Relaxed surfaces of SrNb2Se4 (P212121)

Miller indices refer to the conventional cell with roughly a = 6.1 Å, b = 15.5 Å, c = 7.1 Å. A slab's termination, or an adsorbate's site, needn't be the most stable one. Unless it was free, the lattice is the bulk crystal's, which may come from another functional.

A (010) slab (8 Nb, 16 Se and 4 Sr atoms), relaxed in r2SCAN:
28
Lattice="6.1373 0 0 0 7.0739 0 0 0 30.888" pbc="T T F"
Sr 0.504 2.638 8.105
Se 1.585 0.81 9.937
Se 4.514 2.647 9.925
Se 1.57 4.496 9.919
Se 4.62 6.197 9.896
Nb 5.643 0.873 11.548
Nb 5.623 4.434 11.53
Nb 2.519 2.662 11.564
Nb 2.601 6.179 11.578
Se 1.579 0.879 13.208
Se 4.601 2.653 13.193
Se 1.473 4.425 13.201
Se 4.639 6.191 13.212
Sr 3.45 4.434 15.409
Sr 5.756 0.897 15.479
Se 1.595 0.888 17.687
Se 4.567 2.654 17.676
Se 1.49 4.415 17.68
Se 4.605 6.19 17.695
Nb 0.467 2.642 19.31
Nb 3.563 4.41 19.34
Nb 0.55 6.199 19.324
Nb 3.583 0.897 19.358
Se 1.499 0.959 20.968
Se 4.586 2.66 20.992
Se 1.483 4.347 20.951
Se 4.692 6.184 20.963
Sr 2.565 6.175 22.783

A (010) slab (8 Nb, 16 Se and 4 Sr atoms), relaxed in r2SCAN with the first 10 atoms held:
28
Lattice="6.1373 0 0 0 7.0739 0 0 0 28.7412" pbc="T T F"
Sr 2.694 6.186 13.217
Sr 0.375 2.649 13.271
Se 1.548 0.884 15.482
Se 4.55 2.646 15.494
Se 1.534 4.422 15.471
Se 4.654 6.197 15.488
Nb 5.641 0.893 17.136
Nb 2.55 2.661 17.139
Nb 5.619 4.413 17.119
Nb 2.572 6.181 17.123
Se 4.623 6.185 7.747
Se 1.545 0.888 7.775
Se 4.597 2.648 7.762
Se 1.546 4.408 7.775
Nb 3.608 0.859 9.379
Nb 0.486 2.648 9.381
Nb 3.609 4.437 9.378
Nb 0.515 6.185 9.369
Se 1.539 0.885 11.037
Se 4.557 2.648 11.032
Se 1.54 4.411 11.037
Se 4.675 6.185 11.039
Se 1.592 0.876 18.773
Se 4.602 2.65 18.797
Se 1.471 4.428 18.768
Se 4.617 6.192 18.784
Sr 3.414 4.432 20.915
Sr 5.811 0.887 20.995

A (110) slab (16 Nb, 32 Se and 8 Sr atoms), relaxed in r2SCAN with the first 24 atoms held:
56
Lattice="7.0739 0 0 0 16.7094 0 0 0 25.8883" pbc="T T F"
Se 2.653 4.905 10.899
Se 6.189 4.889 10.908
Se 0.884 13.249 10.925
Se 4.422 13.244 10.908
Sr 0.888 2.417 11.178
Sr 6.186 10.722 11.159
Se 2.66 7.977 12.072
Se 4.428 16.326 12.068
Se 6.183 7.933 12.167
Se 0.877 16.294 12.167
Nb 2.661 14.423 12.465
Nb 6.181 14.399 12.48
Nb 2.644 5.692 13.408
Nb 6.198 5.668 13.423
Se 4.414 3.797 13.721
Se 2.646 12.158 13.722
Se 0.891 3.765 13.82
Se 6.197 12.114 13.816
Sr 4.425 0.965 14.71
Sr 2.649 9.369 14.73
Se 0.885 6.847 14.981
Se 4.421 6.841 14.964
Se 2.652 15.202 14.98
Se 6.19 15.186 14.989
Se 0.693 9.953 7.803
Se 4.298 6.268 7.948
Se 2.651 14.689 7.932
Se 0.782 5.861 7.976
Se 6.192 14.423 8.123
Nb 6.42 7.885 8.344
Nb 2.168 7.918 8.446
Sr 2.705 11.944 8.774
Sr 4.421 3.24 8.897
Se 6.199 0.828 9.27
Se 2.657 0.855 9.298
Se 4.316 9.282 9.301
Nb 0.869 15.579 9.636
Nb 4.446 15.564 9.615
Nb 0.852 6.751 10.549
Nb 4.431 6.822 10.577
Nb 0.894 13.269 15.311
Nb 4.389 13.34 15.34
Nb 0.909 4.527 16.274
Nb 4.406 4.511 16.253
Se 6.194 2.526 16.59
Se 2.662 2.554 16.619
Se 0.779 10.808 16.588
Sr 0.884 0.142 16.991
Sr 6.242 8.147 17.114
Nb 5.705 12.173 17.442
Nb 2.883 12.206 17.545
Se 2.655 5.668 17.765
Se 0.761 13.822 17.94
Se 4.319 14.23 17.913
Se 6.188 5.402 17.956
Se 4.23 10.138 18.085

A (120) slab (24 Nb, 48 Se and 12 Sr atoms), relaxed in r2SCAN:
84
Lattice="7.0739 0 0 0 19.8042 0 0 0 28.2676" pbc="T T F"
Se 6.351 19.203 7.586
Se 4.521 8.552 7.776
Se 2.792 18.91 7.766
Se 1.018 8.847 7.937
Sr 6.108 11.134 8.036
Nb 4.798 17.222 8.137
Sr 4.479 1.873 8.208
Se 0.959 14.684 8.218
Se 4.541 14.701 8.174
Nb 0.773 17.195 8.198
Se 0.938 4.95 8.25
Se 4.529 5.068 8.259
Nb 2.545 6.88 8.804
Nb 6.491 6.954 8.863
Sr 1.017 0.332 10.132
Nb 2.748 15.295 10.098
Nb 6.272 15.262 10.152
Se 4.517 17.219 10.53
Se 2.76 2.742 10.605
Se 6.262 2.711 10.609
Se 4.478 7.239 10.631
Sr 2.721 9.792 10.636
Se 2.752 12.74 10.591
Se 6.286 12.633 10.671
Se 0.963 17.145 10.669
Se 1.041 7.252 10.825
Nb 0.948 4.664 10.895
Nb 4.54 4.656 10.915
Nb 0.988 13.274 12.518
Nb 4.505 13.266 12.508
Se 2.751 5.203 12.679
Se 2.766 15.183 12.734
Se 6.279 5.201 12.8
Sr 6.192 8.254 12.781
Se 6.266 15.152 12.775
Se 0.965 0.744 13.132
Se 4.504 0.79 13.084
Se 0.979 10.735 13.121
Se 4.478 10.739 13.115
Nb 2.729 2.68 13.313
Nb 6.276 2.676 13.304
Sr 4.539 17.597 13.398
Sr 1.002 16.305 14.87
Nb 2.739 11.423 14.963
Nb 6.266 11.419 14.955
Se 4.516 3.364 15.146
Se 4.502 13.354 15.135
Se 0.941 3.359 15.152
Se 0.967 13.309 15.184
Sr 2.655 5.844 15.486
Se 2.742 8.897 15.467
Se 6.302 18.72 15.534
Se 2.729 18.751 15.493
Se 6.288 8.896 15.589
Nb 4.525 0.825 15.749
Nb 0.968 0.833 15.76
Se 4.578 6.846 17.443
Nb 1.003 9.442 17.352
Nb 4.485 9.434 17.372
Se 2.749 1.465 17.596
Sr 6.258 4.306 17.631
Se 0.941 6.859 17.637
Se 4.5 16.758 17.599
Se 6.289 1.358 17.677
Se 2.726 11.388 17.659
Se 6.297 11.357 17.663
Se 0.98 16.684 17.738
Sr 4.554 13.766 18.135
Nb 2.735 18.641 18.116
Nb 6.285 18.608 18.17
Nb 2.954 7.144 19.404
Nb 6.082 7.218 19.464
Se 0.992 9.03 20.008
Se 4.475 9.148 20.017
Se 4.496 19.219 20.05
Sr 0.942 12.226 20.059
Nb 1.261 16.681 20.13
Nb 4.31 16.708 20.069
Se 1.004 19.201 20.094
Sr 2.571 2.964 20.232
Se 4.555 5.251 20.33
Se 0.984 5.546 20.492
Se 6.329 14.992 20.502
Se 2.814 14.7 20.682
